Relaxed crystal structures

HfO2 (P21/c), relaxed in PBE:
{"group": "P2_1/c", "cell": {"a": 5.161, "b": 5.212, "c": 5.352, "beta": 99.66}, "sites": [["Hf", "4e", 0.2243, 0.0429, 0.2917], ["O", "4e", 0.0508, 0.7428, 0.5233], ["O", "4e", 0.4328, 0.1713, 0.6515]]}

HfO2 (Pnma), relaxed in PBE:
{"group": "Pnma", "cell": {"a": 5.575, "b": 3.349, "c": 6.535}, "sites": [["Hf", "4c", 0.2492, 0.25, 0.1074], ["O", "4c", 0.3607, 0.25, 0.4229], ["O", "4c", 0.0202, 0.75, 0.3418]]}

HfO2 (P-62m), relaxed in PBE:
{"group": "P-62m", "cell": {"a": 5.624, "c": 3.289}, "sites": [["Hf", "1b", 0, 0, 0.5], ["Hf", "2c", "1/3", "2/3", 0], ["O", "3f", 0.2608, 0, 0], ["O", "3g", 0.5962, 0, 0.5]]}

HfO2 (Fm-3m), relaxed in PBE:
{"group": "Fm-3m", "cell": {"a": 5.097}, "sites": [["Hf", "4a", 0, 0, 0], ["O", "8c", 0.25, 0.25, 0.25]]}

HfO2 (P63/mmc), relaxed in PBE:
{"group": "P6_3/mmc", "cell": {"a": 3.51, "c": 5.999}, "sites": [["Hf", "2c", "1/3", "2/3", 0.25], ["O", "2a", 0, 0, 0], ["O", "2d", "1/3", "2/3", 0.75]]}

HfO2 (P4/nmm), relaxed in PBE:
{"group": "P4/nmm", "origin": 2, "cell": {"a": 3.433, "c": 5.36}, "sites": [["Hf", "2c", 0.25, 0.25, 0.2353], ["O", "2a", 0.75, 0.25, 0], ["O", "2c", 0.25, 0.25, 0.6209]]}

HfO2 (I4/mmm), relaxed in PBE:
{"group": "I4/mmm", "cell": {"a": 2.944, "c": 6.789}, "sites": [["Hf", "2a", 0, 0, 0], ["O", "4e", 0, 0, 0.3431]]}
